Relaxed structures from a DFT study of Ga on N's site in GaN (P63mc)

They can include metastable forms, forms that only their symmetry keeps from distorting, and reference structures, such as a clean host or a free molecule. Many lattices were held, and may come from another functional. Learned potentials proposed many of the starting structures, and made any amorphous part.

A supercell with the defect (79 Ga and 77 N atoms, charge -1, net moment 1 μB), relaxed in HSE06:
156
Lattice="11.1438 -2.7574 5.1846 -1.592 -8.2721 10.3692 6.3679 -5.5148 -10.3692" pbc="T T T"
N 7.954 -6.438 -8.417
Ga 6.347 -7.357 -7.809
N 6.349 -7.356 -5.869
N 9.577 -7.368 -5.86
N 4.753 -4.611 -5.868
N 12.731 -7.335 -5.789
Ga 7.963 -6.472 -5.282
Ga 6.376 -9.172 -5.184
Ga 9.552 -9.189 -5.174
Ga 4.781 -6.43 -5.191
Ga 11.133 -6.425 -5.174
N 7.963 -6.525 -3.383
N 6.29 -3.629 -3.382
N 15.903 -9.199 -3.259
N 6.369 -9.189 -3.234
N 9.558 -9.204 -3.229
N 12.735 -9.189 -3.235
N 4.79 -6.425 -3.233
N 11.129 -6.428 -3.219
N 3.177 -3.676 -3.235
Ga 7.927 -4.615 -2.897
Ga 4.784 -10.099 -2.592
Ga 7.961 -10.104 -2.595
Ga 11.15 -10.117 -2.595
Ga 14.321 -10.115 -2.596
Ga 9.532 -7.353 -2.591
Ga 12.72 -7.352 -2.586
Ga 15.897 -7.367 -2.623
Ga 6.396 -7.338 -2.593
Ga 4.795 -4.576 -2.595
Ga 7.945 -4.607 -0.692
N 6.352 -12.868 -0.635
N 11.187 -10.16 -0.644
N 4.755 -10.131 -0.641
N 7.954 -10.119 -0.64
N 14.335 -10.11 -0.639
N 9.637 -7.497 -0.645
N 6.352 -7.421 -0.639
N 12.738 -7.353 -0.633
N 3.199 -7.34 -0.635
N 4.705 -4.566 -0.638
N 11.226 -4.586 -0.626
N 3.163 -1.828 -0.636
Ga 4.76 -11.955 0.005
Ga 11.164 -11.978 -0.007
Ga 7.939 -11.938 -0.004
Ga 14.331 -11.946 0
Ga 9.597 -9.279 0.001
Ga 3.184 -9.179 -0.008
Ga 6.345 -9.226 -0.008
Ga 12.744 -9.192 -0.003
Ga 4.813 -6.407 -0.001
Ga 11.13 -6.436 0.002
Ga 14.33 -6.439 -0.004
Ga 3.132 -3.674 -0.003
Ga 1.578 -0.916 0.005
Ga 8.039 -6.677 0.102
Ga 6.198 -3.486 0.102
N 9.54 -14.691 1.947
N 11.152 -11.956 1.947
N 7.955 -11.944 1.948
N 3.177 -9.185 1.942
N 6.362 -9.202 1.943
N 4.765 -11.952 1.952
N 14.333 -11.941 1.958
N 9.571 -9.216 1.956
N 12.743 -9.198 1.955
N 1.591 -6.434 1.957
N 4.78 -6.431 1.963
N 11.14 -6.439 1.964
N 3.163 -3.682 1.952
N 7.964 -6.52 2.06
N 6.299 -3.63 2.059
N 9.615 -3.642 2.09
Ga 7.95 -4.604 2.513
Ga 6.364 -12.867 2.573
Ga 9.555 -12.862 2.578
Ga 12.742 -12.865 2.59
Ga 4.768 -10.103 2.569
Ga 7.96 -10.101 2.577
Ga 11.159 -10.124 2.598
Ga 14.346 -10.099 2.596
Ga 6.348 -7.377 2.628
Ga 9.574 -7.385 2.635
Ga 12.738 -7.357 2.587
Ga 3.186 -7.35 2.588
Ga 1.58 -4.596 2.598
Ga 4.747 -4.6 2.628
Ga 11.178 -4.613 2.639
Ga 3.19 -1.845 2.573
Ga 6.354 -1.803 2.637
N 6.368 -12.866 4.517
N 9.569 -12.873 4.518
N 12.738 -12.859 4.546
N 1.629 -10.114 4.544
N 4.783 -10.085 4.506
N 7.965 -10.09 4.519
N 12.705 -7.36 4.541
N 3.185 -7.348 4.544
N 1.594 -4.587 4.549
N 7.945 -4.606 4.516
N 14.311 -15.616 4.578
N 11.148 -10.116 4.552
N 6.351 -7.365 4.576
N 9.554 -7.367 4.58
N 4.764 -4.606 4.575
N 11.143 -4.611 4.579
Ga 4.737 -11.93 5.086
Ga 7.983 -11.933 5.111
Ga 12.725 -14.691 5.203
Ga 11.144 -11.951 5.192
Ga 3.204 -9.185 5.185
Ga 6.372 -9.203 5.193
Ga 9.554 -9.202 5.201
Ga 12.744 -9.193 5.185
Ga 1.603 -6.424 5.188
Ga 4.771 -6.441 5.204
Ga 7.951 -6.434 5.171
Ga 11.132 -6.449 5.201
Ga 6.367 -3.678 5.17
Ga 9.528 -3.688 5.155
N 8.008 -11.925 7.023
N 12.72 -14.698 7.144
N 11.144 -11.95 7.143
N 3.184 -9.178 7.133
N 6.373 -9.212 7.146
N 9.55 -9.198 7.15
N 1.59 -6.431 7.138
N 7.954 -6.438 7.135
N 11.136 -6.443 7.144
N 4.781 -6.447 7.151
Ga 9.527 -12.857 7.784
Ga 12.735 -12.862 7.778
Ga 1.605 -10.111 7.775
Ga 4.772 -10.128 7.773
Ga 7.959 -10.146 7.787
Ga 11.143 -10.113 7.781
Ga 0 -7.352 7.779
Ga 6.374 -7.372 7.782
Ga 9.543 -7.357 7.777
Ga 3.18 -7.35 7.778
N 8.017 -10.052 9.744
N 11.164 -10.103 9.738
N 4.7 -9.968 9.719
N 6.389 -7.369 9.734
N 3.16 -7.304 9.729
N 9.567 -7.324 9.729
Ga 11.205 -11.944 10.376
Ga 6.37 -9.215 10.371
Ga 3.13 -9.121 10.366
Ga 9.587 -9.143 10.374
Ga 8.162 -11.837 10.537
N 11.158 -11.946 12.332
N 6.368 -9.193 12.337
N 9.557 -9.179 12.332
Ga 7.965 -10.076 13.009
